Relaxed structures from a DFT study of these cases:
- W on Ga's site with added H near the interface of amorphous SiO2 on amorphous InGaZnO4
- W on Ga's site near the interface of amorphous SiO2 on amorphous InGaZnO4

They can include metastable forms and reference structures, such as a clean host or a free molecule. Learned potentials proposed many of the starting structures, and made any amorphous part.

A periodic cell (Ga19HIn20O150Si35WZn20, charge +2), relaxed in r2SCAN:
246
Lattice="11 0 0 0 11 0 0 0 26.3236" pbc="T T T"
Si 9.314 10.083 0.129
O 4.74 10.279 0.095
O 7.623 9.975 0.234
O 6.731 1.897 0.361
O 9.786 0.549 0.459
Zn 8.854 2.147 0.539
O 1.57 7.477 0.509
O 4.659 3.74 0.554
Zn 0.459 5.801 0.577
Ga 6.271 0.173 0.721
O 2.157 2.507 0.735
O 2.079 10.412 0.805
In 5.416 5.792 0.89
O 9.552 6.022 1
O 6.644 7.468 1.146
O 10.017 9.041 1.187
Zn 3.024 3.887 1.948
In 8.627 7.58 1.88
Ga 0.931 8.746 1.87
O 9.105 3.224 2.134
In 1.869 1.004 2.179
O 1.089 4.745 2.192
O 6.035 10.853 2.498
Zn 4.592 9.431 2.649
O 4.315 5.429 2.661
Ga 10.727 3.618 2.847
O 2.716 8.487 2.824
O 10.998 7.489 3.078
O 0.725 10.276 3.138
O 6.047 2.885 3.195
O 3.483 10.974 3.328
O 0.513 2.057 3.408
Zn 7.888 2.463 3.361
O 3.181 2.592 3.453
Zn 3.69 7.028 3.708
O 8.18 8.594 3.652
Ga 5.57 4.556 3.77
Zn 7.4 10.327 3.83
O 7.03 5.676 3.862
Zn 0.837 5.921 3.868
In 5.009 1.265 3.987
Ga 2.236 9.86 4.145
O 8.56 0.864 4.219
O 5.147 8.283 4.22
O 10.386 4.528 4.495
In 10.633 0.62 4.673
Zn 6.854 7.464 4.804
In 9.982 8.179 4.76
O 2.442 6.17 4.938
Ga 2.516 2.229 5.139
In 8.436 4.972 5.281
O 6.178 10.98 5.272
O 1.732 0.584 5.435
O 4.807 4.66 5.458
O 7.297 3.239 5.671
O 2.676 9.04 5.697
O 10.604 9.831 5.747
O 8.606 6.971 5.816
O 4.224 1.935 5.919
Zn 5.04 9.403 5.911
O 0.226 6.981 6.096
Ga 3.159 4.984 6.248
In 7.855 1.245 6.33
O 10.043 1.856 6.348
O 1.837 3.584 6.288
Zn 10.82 3.638 6.317
Ga 1.937 7.536 6.469
Ga 5.66 3.569 6.73
O 6.215 8.02 6.866
O 9.398 4.801 7.285
In 1.999 10.485 7.268
O 3.22 6.465 7.397
O 8.164 10.507 7.447
Ga 10.038 6.621 7.489
O 4.253 10.197 7.548
Ga 4.492 1.025 7.632
O 6.114 1.923 7.638
Zn 10.015 9.816 7.586
O 6.46 4.956 7.837
O 3.942 3.934 7.873
Zn 5.263 6.677 7.927
Ga 7.521 8.822 7.893
O 1.573 8.574 8.127
O 2.718 1.291 8.252
O 9.222 8.097 8.264
Zn 10.285 1.627 8.355
Ga 2.329 3.078 8.376
Ga 7.986 4.101 8.549
O 0.286 10.971 8.454
O 8.435 2.285 8.56
O 0.461 6.105 8.748
O 0.503 3.208 8.754
In 2.334 7.012 9.391
Ga 6.759 1.638 9.462
O 4.433 7.669 9.477
O 5.005 0.8 9.642
O 6.876 9.16 9.605
Zn 4.785 4.129 9.744
Ga 10.899 4.666 9.705
In 4.793 9.694 9.714
O 9.023 4.951 9.906
Zn 0.813 9.605 9.934
O 6.564 3.414 10.141
O 3.04 3.116 10.233
O 2.722 10.109 10.455
O 3.614 5.608 10.585
In 2.988 1.126 10.681
O 6.501 6.395 10.723
In 8.266 9.859 10.945
O 10.252 10.392 10.859
O 7.459 0.794 10.964
O 1.448 8.02 11.099
W 8.104 5.955 11.339
Ga 4.764 6.941 11.305
O 9.393 7.209 11.342
O 0.657 4.925 11.387
O 9.694 2.491 11.506
Zn 2.538 4.334 11.649
Ga 10.553 0.916 11.881
O 4.809 8.775 11.919
O 1.314 1.498 12.058
In 7.624 2.576 12.076
O 3.774 0.434 12.524
O 8.104 4.593 12.467
In 0.343 6.905 12.464
Zn 10.629 3.779 12.641
In 2.77 9.254 12.594
H 7.573 6.766 12.809
O 5.634 2.528 12.884
O 7.607 9.408 12.876
O 4.652 6.395 13.101
O 9.897 0.02 13.449
Si 4.881 1.162 13.444
O 2.99 4.485 13.532
O 2.163 7.162 13.551
Ga 5.737 9.126 13.566
O 10.354 5.484 13.668
O 10.385 8.379 13.685
O 5.974 0.044 13.834
Zn 8.484 7.907 13.756
Si 3.297 6.085 13.925
O 1.337 10.236 13.861
Zn 7.919 0.103 13.993
In 1.806 1.444 14.138
O 8.242 2.023 14.107
O 10.915 2.596 14.147
Si 10.785 9.859 14.193
In 4.886 3.804 14.511
O 4.024 9.237 14.509
O 3.973 1.875 14.615
O 6.554 7.884 14.699
Si 9.532 2.494 15.009
O 6.355 5.081 14.97
Si 9.763 5.422 15.175
O 8.539 6.51 15.31
O 9.176 3.977 15.547
O 3.589 5.893 15.543
Si 6.864 6.493 15.498
O 10.3 9.961 15.747
O 1.659 1.686 16.12
Si 4.058 9.581 16.113
O 10.958 5.802 16.165
O 9.753 1.509 16.264
O 5.345 10.52 16.35
O 7.869 10.801 16.429
O 2.757 10.358 16.657
Si 9.486 10.985 16.706
O 4.383 3.782 16.787
Si 3.526 5.199 17.026
O 4.331 8.275 17.006
O 6.554 6.773 17.059
Si 6.477 0.196 17.232
O 6.19 1.807 17.227
Si 2.344 0.823 17.267
O 2.025 4.885 17.492
Si 0.525 5.517 17.635
Si 4.872 2.562 17.831
O 3.669 1.514 17.936
Si 5.286 7.328 17.897
O 4.314 6.038 18.151
O 9.864 10.714 18.233
O 0.598 6.979 18.312
O 1.311 0.653 18.495
O 10.57 4.525 18.474
O 6.508 10.629 18.742
Si 10.852 0.624 19.166
O 5.28 3.236 19.232
O 5.872 8.086 19.207
O 10.084 2.044 19.256
O 2.618 8.085 19.599
Si 10.341 3.551 19.75
Si 1.177 7.363 19.757
Si 5.921 9.597 19.853
O 4.378 9.931 20.226
O 3.121 3.994 20.433
O 0.194 8.377 20.536
Si 4.712 3.887 20.601
O 1.358 6.003 20.593
O 0.038 10.996 20.631
O 0.666 3.483 20.655
O 9.123 4.099 20.686
O 5.258 5.397 20.824
Si 3.348 8.849 20.834
Si 1.772 4.54 21.106
O 6.742 9.731 21.226
Si 0.601 9.697 21.399
O 2.207 9.661 21.642
O 4.075 7.697 21.735
O 5.063 2.981 21.887
Si 5.01 6.415 22.061
Si 8.853 3.958 22.278
O 6.476 6.943 22.437
O 7.595 2.999 22.543
O 1.907 4.655 22.703
Si 6.809 10.349 22.747
O 6.116 0.81 22.823
O 8.905 8.012 22.846
O 10.922 9.682 22.845
Si 6.144 2.409 22.944
O 10.207 3.439 22.988
O 8.542 5.392 23.027
O 8.402 10.584 23.026
Si 7.854 6.864 23.229
O 4.355 5.539 23.286
Si 9.456 9.433 23.43
O 6.157 9.377 23.842
Si 2.917 5.04 23.889
O 5.753 2.873 24.459
Si 10.595 3.438 24.564
O 2.365 6.339 24.702
O 0.75 2.339 24.823
O 2.982 3.69 24.802
O 7.585 6.913 24.84
O 9.632 9.398 25.025
O 3.003 0.914 25.146
O 2.841 9.078 25.065
O 10.923 4.921 25.181
O 9.145 3.166 25.287
Si 2.255 2.362 25.434
In 8.723 5.26 25.625
In 6.207 8.453 25.634
Si 2.762 7.563 25.689
Si 3.146 10.459 25.899
Si 5.946 3.207 26.034
O 4.32 7.27 26.159
O 6.878 4.543 26.26

A periodic cell (Ga19HIn20O150Si35WZn20, charge +1, net moment 1 μB), relaxed in r2SCAN:
246
Lattice="11 0 0 0 11 0 0 0 26.3236" pbc="T T T"
O 4.763 10.3 0.047
Si 9.314 10.088 0.117
O 7.624 9.979 0.216
O 6.729 1.905 0.342
O 9.773 0.563 0.42
O 4.656 3.754 0.533
O 1.565 7.495 0.506
Zn 8.848 2.163 0.573
Zn 0.46 5.809 0.589
Ga 6.279 0.183 0.718
O 2.174 2.525 0.729
O 2.114 10.446 0.802
In 5.414 5.799 0.889
O 9.552 6.041 0.989
O 6.647 7.47 1.138
O 10.017 9.055 1.182
In 8.631 7.589 1.887
Ga 0.932 8.742 1.891
Zn 3.014 3.901 1.966
In 1.896 1.02 2.188
O 9.077 3.239 2.159
O 1.081 4.753 2.194
O 6.044 10.837 2.486
O 4.316 5.426 2.657
Zn 4.612 9.42 2.681
O 2.724 8.485 2.824
Ga 10.712 3.627 2.854
O 10.994 7.489 3.082
O 0.743 10.278 3.127
O 6.028 2.877 3.158
O 3.504 10.968 3.331
O 0.489 2.049 3.363
Zn 7.88 2.51 3.447
O 3.163 2.581 3.451
O 8.185 8.6 3.646
Zn 3.687 7.021 3.721
Ga 5.579 4.549 3.763
Zn 7.417 10.336 3.832
O 7.042 5.661 3.868
Zn 0.825 5.921 3.901
In 5.027 1.258 3.993
Ga 2.246 9.867 4.149
O 8.572 0.865 4.224
O 5.154 8.262 4.231
O 10.386 4.535 4.498
In 10.648 0.631 4.667
Zn 6.861 7.454 4.81
In 9.979 8.18 4.775
O 2.449 6.158 4.941
Ga 2.542 2.235 5.162
In 8.434 4.979 5.337
O 6.186 10.961 5.264
O 1.75 0.587 5.425
O 4.812 4.631 5.445
O 7.313 3.205 5.591
O 2.68 9.035 5.692
O 10.607 9.842 5.733
O 8.591 6.989 5.805
O 4.247 1.929 5.919
Zn 5.064 9.385 5.929
O 0.235 6.985 6.096
In 7.899 1.247 6.345
O 10.079 1.868 6.338
O 1.86 3.591 6.293
Zn 10.844 3.66 6.337
Ga 3.187 4.99 6.267
Ga 1.949 7.533 6.481
Ga 5.684 3.548 6.717
O 6.23 8.01 6.889
O 9.438 4.808 7.28
In 2.031 10.488 7.269
O 3.237 6.472 7.397
Ga 10.084 6.611 7.526
O 4.263 10.192 7.543
O 8.174 10.504 7.456
Ga 4.523 1.015 7.641
O 6.149 1.901 7.612
Zn 10.037 9.835 7.582
O 6.518 4.934 7.765
O 3.978 3.94 7.881
Ga 7.55 8.807 7.901
Zn 5.353 6.646 8.01
O 1.588 8.578 8.126
O 9.265 8.111 8.239
O 2.751 1.303 8.252
Zn 10.325 1.652 8.356
Ga 2.365 3.093 8.407
O 0.317 10.987 8.434
O 8.466 2.276 8.533
Ga 7.965 4.102 8.658
O 0.538 3.222 8.774
O 0.497 6.098 8.755
Ga 6.821 1.565 9.438
In 2.368 7.011 9.398
O 4.449 7.666 9.476
O 5.052 0.771 9.627
O 6.911 9.134 9.616
Ga 10.86 4.675 9.711
In 4.829 9.671 9.732
Zn 4.834 4.165 9.774
O 9.023 4.978 9.911
Zn 0.842 9.612 9.915
O 6.589 3.345 10.08
O 3.088 3.114 10.247
O 2.758 10.11 10.444
O 3.606 5.613 10.588
O 6.442 6.192 10.584
In 3.018 1.123 10.676
O 10.293 10.401 10.84
O 7.527 0.748 10.958
In 8.336 9.762 10.964
O 1.457 8.044 11.079
Ga 4.863 6.885 11.301
O 9.334 7.383 11.329
O 0.645 4.956 11.386
O 9.716 2.509 11.475
W 8.094 6.015 11.464
Zn 2.513 4.346 11.629
Ga 10.569 0.932 11.849
O 4.831 8.736 11.934
O 1.332 1.512 12.039
In 7.639 2.587 12.019
In 0.291 6.958 12.403
O 3.793 0.429 12.514
O 8.018 4.575 12.516
Zn 10.597 3.818 12.623
In 2.78 9.235 12.579
O 5.638 2.534 12.84
H 7.33 6.904 12.76
O 7.614 9.44 12.905
O 4.638 6.325 13.107
O 9.922 0.047 13.424
Si 4.884 1.18 13.432
O 2.933 4.475 13.528
O 2.14 7.166 13.511
O 10.295 5.536 13.628
Ga 5.743 9.15 13.571
Zn 8.472 7.874 13.692
O 10.382 8.398 13.701
O 1.35 10.247 13.848
O 5.969 0.069 13.853
Zn 7.928 0.131 13.928
Si 3.253 6.077 13.904
In 1.806 1.474 14.112
O 8.245 2.034 14.078
O 10.913 2.636 14.133
Si 10.794 9.882 14.18
In 4.897 3.859 14.416
O 4.015 9.253 14.505
O 3.972 1.921 14.581
O 6.514 7.909 14.727
Si 9.523 2.518 14.982
O 6.331 5.101 15.039
Si 9.734 5.449 15.148
O 8.52 6.542 15.31
O 9.155 4 15.519
O 3.534 5.91 15.529
Si 6.847 6.528 15.515
O 10.311 10.006 15.735
O 1.654 1.692 16.099
O 10.945 5.801 16.137
Si 4.047 9.59 16.105
O 9.739 1.545 16.252
O 5.335 10.524 16.358
O 7.866 10.817 16.438
Si 9.481 0.018 16.687
O 2.748 10.367 16.659
O 4.366 3.792 16.764
Si 3.509 5.202 16.999
O 4.308 8.285 17.003
O 6.557 6.812 17.084
Si 6.473 0.208 17.224
O 6.185 1.82 17.217
Si 2.339 0.839 17.25
O 2.009 4.882 17.485
Si 0.514 5.525 17.607
Si 4.863 2.581 17.8
O 3.664 1.53 17.919
Si 5.264 7.341 17.893
O 4.296 6.044 18.128
O 9.865 10.743 18.216
O 0.601 6.99 18.282
O 1.31 0.686 18.488
O 10.552 4.551 18.467
O 6.499 10.645 18.741
Si 10.85 0.645 19.151
O 5.272 3.251 19.209
O 5.83 8.102 19.214
O 10.081 2.065 19.257
O 2.618 8.119 19.574
Si 10.331 3.575 19.741
Si 1.185 7.379 19.723
Si 5.907 9.616 19.847
O 4.37 9.965 20.238
O 3.115 3.973 20.442
O 0.193 8.381 20.509
O 0.032 0.003 20.613
Si 4.709 3.891 20.583
O 1.392 6.022 20.559
O 0.654 3.516 20.651
O 9.116 4.114 20.688
O 5.235 5.409 20.804
Si 3.341 8.869 20.821
Si 1.774 4.559 21.094
O 6.738 9.741 21.216
Si 0.589 9.701 21.378
O 2.194 9.668 21.632
O 4.065 7.712 21.719
O 5.085 2.99 21.866
Si 4.999 6.427 22.042
Si 8.854 3.962 22.281
O 6.471 6.942 22.412
O 7.608 2.987 22.543
O 1.895 4.694 22.691
Si 6.803 10.349 22.74
O 6.111 0.813 22.824
O 8.896 8.011 22.836
O 10.908 9.679 22.822
Si 6.149 2.413 22.937
O 10.207 3.45 22.996
O 8.53 5.393 23.028
O 8.395 10.584 23.022
Si 7.84 6.867 23.222
O 4.347 5.557 23.271
Si 9.449 9.43 23.422
O 6.155 9.365 23.824
Si 2.909 5.066 23.88
O 5.752 2.889 24.444
Si 10.596 3.449 24.575
O 2.364 6.366 24.693
O 0.755 2.353 24.824
O 2.976 3.713 24.784
O 7.569 6.92 24.829
O 9.636 9.393 25.015
O 3.013 0.939 25.127
O 2.841 9.099 25.06
O 10.927 4.936 25.18
O 9.153 3.177 25.307
Si 2.263 2.382 25.431
In 8.721 5.273 25.623
In 6.199 8.468 25.635
Si 2.759 7.586 25.689
Si 3.162 10.484 25.886
Si 5.945 3.217 26.023
O 6.878 4.553 26.249
O 4.315 7.284 26.159

A periodic cell (Ga19HIn20O150Si35WZn20, charge +2), relaxed in r2SCAN:
246
Lattice="11 0 0 0 11 0 0 0 26.3236" pbc="T T T"
Si 9.324 10.048 0.133
O 4.762 10.271 0.052
O 7.632 9.939 0.21
O 6.739 1.872 0.312
O 9.784 0.519 0.448
O 4.655 3.723 0.512
O 1.568 7.466 0.505
Zn 8.869 2.128 0.562
Zn 0.46 5.775 0.614
Ga 6.294 0.156 0.693
O 2.17 2.502 0.732
In 5.395 5.774 0.836
O 2.119 10.414 0.81
O 9.546 6.002 0.999
O 6.603 7.461 1.156
O 10.009 9.011 1.213
In 8.595 7.544 1.869
Ga 0.958 8.704 1.889
Zn 3.035 3.868 1.956
In 1.926 0.992 2.192
O 9.123 3.171 2.163
O 1.108 4.723 2.224
O 6.083 10.788 2.464
O 4.35 5.397 2.636
Zn 4.661 9.365 2.654
O 2.784 8.439 2.817
Ga 10.733 3.594 2.88
O 6.07 2.833 3.071
O 0.083 7.445 3.097
O 0.8 10.238 3.141
O 3.552 10.933 3.321
O 0.557 2.035 3.419
Zn 7.938 2.438 3.457
O 3.225 2.55 3.454
Ga 5.628 4.498 3.696
Zn 3.751 6.979 3.714
O 8.212 8.49 3.683
Zn 7.458 10.244 3.771
In 5.088 1.221 3.939
O 7.078 5.611 3.941
Zn 0.886 5.872 3.935
Ga 2.318 9.806 4.134
O 8.657 0.724 4.167
O 5.204 8.228 4.239
O 10.381 4.512 4.517
In 10.714 0.551 4.656
In 10.03 8.105 4.761
Zn 6.895 7.393 4.854
O 2.533 6.133 4.989
Ga 2.613 2.205 5.158
O 6.235 10.904 5.228
O 1.818 0.565 5.445
O 7.395 2.965 5.418
O 4.856 4.516 5.381
In 8.356 4.887 5.479
O 2.779 9.012 5.699
O 10.703 9.755 5.736
O 4.336 1.888 5.928
O 8.697 6.915 5.899
Zn 5.092 9.38 5.918
O 0.323 6.947 6.099
Zn 10.903 3.579 6.219
In 7.939 1.069 6.262
O 10.12 1.796 6.33
O 1.94 3.561 6.335
Ga 3.317 4.971 6.286
Ga 2.034 7.504 6.48
Ga 5.762 3.371 6.577
O 6.275 8.009 6.896
O 6.871 4.69 7.34
O 9.611 4.711 7.322
In 2.083 10.457 7.262
O 8.282 10.405 7.436
O 3.344 6.459 7.453
Ga 10.113 6.578 7.466
O 6.251 1.782 7.607
Zn 10.122 9.704 7.573
O 4.311 10.177 7.594
Ga 4.563 1.003 7.676
O 4.089 3.9 7.859
Ga 7.596 8.766 7.941
Zn 5.258 6.875 8.083
O 1.645 8.547 8.109
O 2.776 1.296 8.259
Zn 10.388 1.58 8.313
Ga 2.4 3.093 8.333
O 9.292 8.02 8.342
O 0.36 10.916 8.429
Ga 8.131 3.992 8.479
O 8.563 2.2 8.628
O 0.59 3.14 8.846
O 0.556 6.08 8.76
In 2.353 7.047 9.442
Ga 6.842 1.622 9.454
O 6.676 6.235 9.489
O 4.383 7.787 9.638
O 6.885 9.236 9.613
O 5.031 0.868 9.678
Zn 4.829 4.15 9.727
Ga 10.974 4.64 9.699
In 4.796 9.785 9.801
O 9.09 5.007 9.89
O 6.628 3.444 10
Zn 0.796 9.683 9.961
O 3.076 3.188 10.218
O 2.677 10.184 10.512
O 3.755 5.645 10.633
In 2.925 1.208 10.676
W 7.822 6.073 10.846
O 10.219 10.543 10.824
In 8.258 9.928 10.97
O 7.47 0.893 11.052
O 1.348 8.077 11.095
O 0.688 5.019 11.394
Ga 4.815 7.031 11.431
O 9.627 2.695 11.531
O 8.852 7.424 11.46
Zn 2.588 4.414 11.633
H 6.453 7.045 11.696
Ga 10.469 1.078 11.838
O 1.236 1.657 12.038
In 7.555 2.797 12.034
O 4.725 8.909 11.991
O 7.494 4.955 12.176
In 0.256 6.963 12.448
O 3.684 0.571 12.552
Zn 10.708 3.863 12.645
In 2.703 9.338 12.623
O 5.558 2.658 12.839
O 7.542 9.554 12.897
O 4.492 6.45 13.19
O 9.845 0.162 13.408
Si 4.817 1.301 13.439
O 2.829 4.55 13.557
O 10.175 5.561 13.587
O 2.012 7.242 13.607
O 10.323 8.505 13.583
Ga 5.677 9.275 13.591
Zn 8.433 8.025 13.695
O 1.275 10.35 13.837
O 5.899 0.186 13.864
Zn 7.852 0.284 13.878
O 8.19 2.189 14.046
Si 3.128 6.147 13.976
In 1.766 1.558 14.12
Si 10.717 9.979 14.135
O 10.879 2.716 14.172
In 4.801 3.945 14.474
O 6.532 7.844 14.463
O 3.969 9.315 14.533
O 3.925 2.017 14.617
Si 9.471 2.599 14.99
O 6.334 5.11 14.988
Si 9.697 5.504 15.144
O 8.492 6.613 15.264
Si 6.813 6.557 15.428
O 9.105 4.073 15.549
O 3.476 5.937 15.575
O 10.223 10.037 15.684
O 1.604 1.772 16.108
O 10.93 5.843 16.11
Si 3.976 9.647 16.137
O 9.663 1.58 16.219
O 5.304 10.521 16.383
O 7.812 10.846 16.434
Si 9.424 0.053 16.669
O 2.684 10.448 16.652
O 4.337 3.841 16.786
O 6.463 6.946 16.951
O 4.185 8.326 17.023
Si 3.468 5.236 17.052
Si 6.432 0.241 17.24
O 6.14 1.849 17.196
Si 2.287 0.917 17.262
O 1.967 4.914 17.518
Si 0.467 5.556 17.606
Si 4.838 2.616 17.812
O 3.625 1.581 17.924
Si 5.209 7.407 17.865
O 4.294 6.082 18.143
O 9.845 10.773 18.184
O 0.552 7.018 18.283
O 10.496 4.569 18.438
O 1.265 0.759 18.496
O 6.469 10.704 18.762
Si 10.802 0.677 19.152
O 5.271 3.277 19.211
O 5.833 8.149 19.163
O 10.014 2.087 19.255
O 2.59 8.116 19.581
Si 10.298 3.598 19.729
Si 1.149 7.389 19.729
Si 5.89 9.643 19.852
O 4.348 9.965 20.234
O 3.109 4.003 20.423
O 0.161 8.394 20.511
O 10.99 0.012 20.599
O 0.646 3.516 20.599
Si 4.702 3.91 20.589
O 1.348 6.023 20.55
O 9.112 4.155 20.698
O 5.234 5.424 20.808
Si 3.317 8.872 20.825
Si 1.755 4.56 21.076
O 6.727 9.739 21.217
Si 0.56 9.717 21.373
O 2.167 9.683 21.621
O 4.054 7.72 21.718
O 5.073 2.994 21.861
Si 4.985 6.433 22.053
Si 8.85 3.963 22.288
O 6.457 6.939 22.441
O 7.604 2.981 22.52
O 1.876 4.673 22.673
Si 6.786 10.343 22.747
O 6.101 0.811 22.809
O 10.886 9.694 22.819
Si 6.145 2.41 22.922
O 8.888 7.998 22.853
O 10.207 3.445 22.991
O 8.517 5.38 23.062
O 8.373 10.565 23.056
Si 7.83 6.859 23.245
O 4.321 5.55 23.265
Si 9.441 9.419 23.439
O 6.118 9.365 23.824
Si 2.883 5.049 23.867
O 5.755 2.888 24.429
Si 10.595 3.42 24.572
O 2.333 6.351 24.674
O 0.751 2.321 24.822
O 2.956 3.699 24.778
O 7.562 6.912 24.854
O 9.66 9.363 25.029
O 3.015 0.919 25.136
O 2.829 9.082 25.055
O 10.929 4.9 25.199
O 9.148 3.142 25.293
Si 2.259 2.361 25.431
In 8.727 5.243 25.616
In 6.181 8.453 25.627
Si 2.744 7.564 25.669
Si 3.161 10.46 25.886
Si 5.953 3.19 26.011
O 4.305 7.258 26.121
O 6.883 4.527 26.251

A periodic cell (Ga19HIn20O150Si35WZn20, charge +2), relaxed in r2SCAN:
246
Lattice="11 0 0 0 11 0 0 0 26.3236" pbc="T T T"
Si 9.325 10.083 0.07
O 7.637 10.013 0.225
O 4.719 10.313 0.169
O 9.846 0.551 0.296
O 6.776 1.925 0.362
Zn 8.904 2.13 0.399
Zn 0.521 5.839 0.486
O 1.616 7.508 0.475
O 4.704 3.737 0.577
Ga 6.285 0.201 0.713
O 2.163 2.53 0.708
O 2.044 10.428 0.773
In 5.469 5.816 0.908
O 9.626 6.036 0.974
O 6.745 7.458 1.103
O 10.055 9.085 1.145
Ga 0.948 8.808 1.821
Zn 3.047 3.919 1.916
In 8.722 7.596 1.885
O 9.175 3.25 1.966
O 1.148 4.799 2.115
In 1.862 1.035 2.15
O 6.058 10.953 2.501
O 4.318 5.473 2.647
Zn 4.579 9.516 2.562
Ga 10.773 3.672 2.73
O 2.693 8.55 2.792
O 10.974 7.553 3.042
O 0.709 10.33 3.133
Zn 7.966 2.464 3.154
O 3.482 0.038 3.29
O 0.522 2.118 3.359
O 3.245 2.661 3.448
O 6.173 2.958 3.424
O 8.203 8.676 3.606
Zn 3.694 7.101 3.662
Ga 5.549 4.635 3.794
O 7.017 5.758 3.776
Zn 0.868 5.993 3.771
Zn 7.411 10.395 3.822
In 5.021 1.315 3.987
O 5.138 8.378 4.142
Ga 2.239 9.919 4.114
O 8.551 0.962 4.211
O 10.41 4.592 4.369
In 10.634 0.7 4.66
Zn 6.839 7.553 4.708
In 9.993 8.279 4.744
O 2.434 6.259 4.895
Ga 2.55 2.297 5.124
In 8.489 5.097 5.112
O 6.193 0.037 5.29
O 1.738 0.662 5.403
O 4.806 4.764 5.488
O 2.688 9.124 5.68
O 8.567 7.081 5.782
O 10.569 9.928 5.777
O 4.254 2.014 5.943
Zn 4.999 9.457 5.872
O 7.409 3.498 6.103
O 0.23 7.079 6.078
O 1.825 3.647 6.228
Zn 10.844 3.676 6.173
Ga 3.106 5.059 6.211
In 7.815 1.289 6.335
O 10.014 1.925 6.342
Ga 1.942 7.623 6.445
Ga 5.539 3.638 6.805
O 6.146 8.04 6.809
O 9.517 4.91 7.154
In 1.945 10.568 7.24
O 3.172 6.523 7.382
Ga 10.09 6.707 7.485
O 4.24 10.242 7.541
O 8.078 10.543 7.536
Zn 9.966 9.906 7.616
Ga 4.484 1.065 7.668
O 6.073 2.006 7.721
Ga 7.541 8.786 7.71
O 3.877 4.012 7.882
Zn 5.197 6.7 7.888
Ga 8.036 4.098 8.001
O 6.336 4.982 8.047
O 1.572 8.643 8.131
O 2.708 1.327 8.253
Zn 10.27 1.7 8.349
O 9.2 8.13 8.278
Ga 2.328 3.108 8.425
O 0.256 0.038 8.462
O 8.419 2.369 8.588
O 0.506 3.235 8.771
O 0.406 6.181 8.804
In 2.3 7.05 9.391
Ga 6.75 1.815 9.53
O 4.422 7.696 9.48
O 6.871 9.007 9.601
O 4.994 0.817 9.692
Zn 4.817 4.225 9.74
Ga 10.904 4.684 9.695
In 4.645 9.736 9.665
O 8.975 4.885 9.787
Zn 0.805 9.64 9.912
H 6.72 8.109 9.966
O 3.072 3.13 10.253
O 6.527 3.505 10.433
O 2.666 10.145 10.496
O 3.54 5.64 10.59
In 2.999 1.159 10.758
O 6.438 6.469 10.768
In 8.299 9.963 10.931
O 10.297 10.425 10.898
O 7.425 0.824 10.955
O 1.382 8.023 11.134
W 7.945 5.58 11.151
Ga 4.671 6.928 11.349
O 0.634 4.905 11.391
O 9.639 2.486 11.627
Zn 2.537 4.32 11.665
O 8.995 6.903 11.716
Ga 10.571 0.929 11.947
O 4.757 8.748 11.921
O 1.317 1.569 12.141
In 7.583 2.504 12.226
In 0.342 6.83 12.49
O 3.754 0.377 12.585
O 7.823 4.625 12.608
In 2.723 9.238 12.613
Zn 10.734 3.695 12.684
O 7.6 9.372 12.81
O 5.6 2.45 12.999
O 4.61 6.297 13.113
Si 4.854 1.078 13.532
Ga 5.726 9.075 13.526
O 9.874 10.979 13.486
O 2.936 4.413 13.574
O 2.138 7.1 13.589
Zn 8.508 7.859 13.642
O 10.366 5.377 13.675
O 10.398 8.344 13.666
O 1.324 10.226 13.907
O 5.977 10.967 13.873
Si 3.264 6.014 13.954
Zn 7.92 0.024 14.066
In 1.799 1.42 14.233
O 8.219 1.959 14.22
O 10.903 2.53 14.223
Si 10.776 9.819 14.215
O 6.607 7.669 14.402
O 4.043 9.161 14.526
In 4.837 3.734 14.565
O 3.952 1.772 14.716
Si 9.526 2.439 15.089
O 6.331 4.969 15.083
Si 9.78 5.357 15.182
O 8.547 6.439 15.227
Si 6.878 6.417 15.424
O 9.188 3.93 15.615
O 3.595 5.833 15.564
O 10.293 9.892 15.771
Si 4.046 9.531 16.122
O 1.651 1.702 16.219
O 10.972 5.784 16.158
O 9.763 1.445 16.334
O 5.37 10.412 16.386
O 7.874 10.742 16.441
O 2.757 10.354 16.618
Si 9.491 10.914 16.744
O 4.338 3.713 16.824
O 6.569 6.915 16.93
O 4.247 8.229 17.041
Si 3.551 5.168 17.058
Si 6.482 0.149 17.244
O 6.172 1.755 17.208
Si 2.35 0.783 17.312
O 2.047 4.934 17.551
Si 0.523 5.514 17.64
Si 4.868 2.503 17.856
Si 5.31 7.329 17.858
O 3.681 1.442 17.999
O 4.432 5.98 18.132
O 0.526 6.971 18.329
O 9.867 10.635 18.271
O 10.586 4.476 18.439
O 1.332 0.529 18.536
O 6.534 10.628 18.767
Si 10.863 0.557 19.188
O 10.127 1.993 19.229
O 5.305 3.186 19.244
O 5.911 8.075 19.168
O 2.587 8.057 19.577
Si 10.372 3.503 19.716
Si 1.143 7.347 19.762
Si 5.929 9.574 19.847
O 4.374 9.889 20.179
O 3.151 4.018 20.417
O 0.702 3.455 20.621
Si 4.738 3.87 20.599
O 9.133 4.039 20.623
O 1.336 5.982 20.588
O 0.183 8.362 20.563
O 0.028 10.975 20.672
O 5.319 5.368 20.81
Si 3.342 8.816 20.799
Si 1.786 4.527 21.092
O 6.723 9.707 21.233
Si 0.613 9.676 21.425
O 2.223 9.634 21.632
O 4.077 7.659 21.683
O 5.062 2.969 21.895
Si 5.036 6.4 22.029
Si 8.865 3.939 22.217
O 6.481 6.971 22.411
O 7.61 2.981 22.512
O 1.932 4.642 22.69
Si 6.82 10.344 22.742
O 6.132 0.806 22.817
O 8.919 8.002 22.764
Si 6.162 2.404 22.937
O 10.238 3.449 22.915
O 8.551 5.387 22.911
O 10.948 9.66 22.878
O 8.419 10.57 22.993
Si 7.881 6.847 23.162
O 4.385 5.527 23.255
Si 9.458 9.403 23.397
Si 2.949 5.046 23.868
O 6.169 9.395 23.857
O 5.784 2.87 24.455
Si 10.626 3.477 24.489
O 2.417 6.356 24.676
O 0.777 2.378 24.774
O 3.021 3.707 24.796
O 7.637 6.891 24.775
O 2.892 9.099 25.048
O 9.568 9.31 24.995
O 3.016 0.928 25.134
O 10.949 4.96 25.105
O 9.165 3.211 25.196
Si 2.272 2.381 25.41
In 8.756 5.279 25.625
In 6.292 8.431 25.616
Si 2.819 7.581 25.667
Si 3.15 10.477 25.896
Si 5.976 3.226 26.026
O 4.374 7.284 26.145
O 6.902 4.564 26.235
